Relaxed structures: GaP/In0.1875Al0.8125As0.125P0.875 on GaP(001)

Each layer is strained to the substrate's lattice, and an alloy is one quasirandom cell.

A superlattice of the two layers (Al20As4Ga24In4P44), relaxed in r2SCAN:
96
Lattice="7.6863 0 0 0 7.6863 0 0 0 33.3742" pbc="T T T"
Ga 0.013 3.847 0.631
Ga 0.003 7.683 0.615
Ga 3.833 3.884 0.704
Ga 3.846 7.646 0.656
P 1.905 3.851 2.032
P 5.783 3.851 2.012
P 1.914 7.678 2.001
P 5.777 7.678 1.999
Ga 1.919 1.915 3.366
Ga 5.77 1.919 3.359
Ga 1.909 5.772 3.383
Ga 5.78 5.767 3.375
P 0 1.919 4.729
P 3.846 1.92 4.722
P -0.001 5.768 4.749
P 3.846 5.766 4.725
Ga -0.001 0.005 6.096
Ga 3.845 0 6.089
Ga 0 3.839 6.094
Ga 3.844 3.842 6.087
P 1.921 0.001 7.45
P 5.766 0.001 7.451
P 1.922 3.841 7.454
P 5.765 3.841 7.454
Ga 1.919 1.919 8.814
Ga 5.767 1.918 8.813
Ga 1.918 5.767 8.812
Ga 5.767 5.768 8.811
P 3.844 1.912 10.165
P 7.685 1.919 10.182
P 3.844 5.773 10.165
P 7.684 5.766 10.182
Ga 3.842 0 11.54
Ga 3.845 3.841 11.501
Ga 7.681 3.842 11.543
Ga 7.685 -0.001 11.551
P 1.926 0 12.911
P 5.757 0 12.912
P 1.944 3.841 12.869
P 5.739 3.84 12.885
Ga 1.944 5.743 14.246
Ga 1.941 1.941 14.252
Ga 5.742 1.931 14.265
Ga 5.738 5.752 14.259
P 0.004 2.011 15.575
P 0.004 5.669 15.556
P 3.834 1.918 15.671
P 3.834 5.765 15.668
Al 3.84 3.842 17.045
Al 0.002 3.851 17.021
In 0.033 7.673 17.038
Al 3.801 7.684 17.055
P 1.911 3.85 18.412
P 5.776 3.852 18.408
P 2.009 7.673 18.573
As 5.673 7.673 18.577
Al 1.894 1.967 19.839
Al 5.8 2.012 19.875
Al 1.934 5.71 19.88
Al 5.758 5.667 19.917
P 0.013 2.028 21.254
As 3.837 2.037 21.269
P 3.836 5.646 21.272
P 0.011 5.66 21.255
In 7.685 0.001 22.747
Al 0.007 3.846 22.75
Al 3.837 3.881 22.794
In 3.844 7.649 22.779
P 1.923 3.851 24.154
P 5.763 3.851 24.151
P 1.913 7.685 24.363
P 5.773 7.685 24.365
Al 1.936 1.983 25.61
Al 5.747 1.979 25.616
Al 1.932 5.708 25.615
Al 5.751 5.712 25.622
P 0.003 2.054 26.94
P 0.003 5.632 26.937
P 3.836 1.955 27.025
P 3.836 5.734 27.025
Al 3.803 0.001 28.373
Al 3.841 3.844 28.448
Al 0.003 3.85 28.441
In 0.032 7.68 28.361
P 1.917 3.852 29.826
P 5.772 3.854 29.824
P 2.013 7.678 29.888
As 5.67 7.679 29.895
Al 1.899 1.935 31.205
Al 5.799 1.981 31.246
Al 1.94 5.75 31.244
Al 5.755 5.707 31.285
P 0.015 1.929 32.621
As 3.838 1.947 32.649
P 0.014 5.758 32.617
P 3.837 5.739 32.652
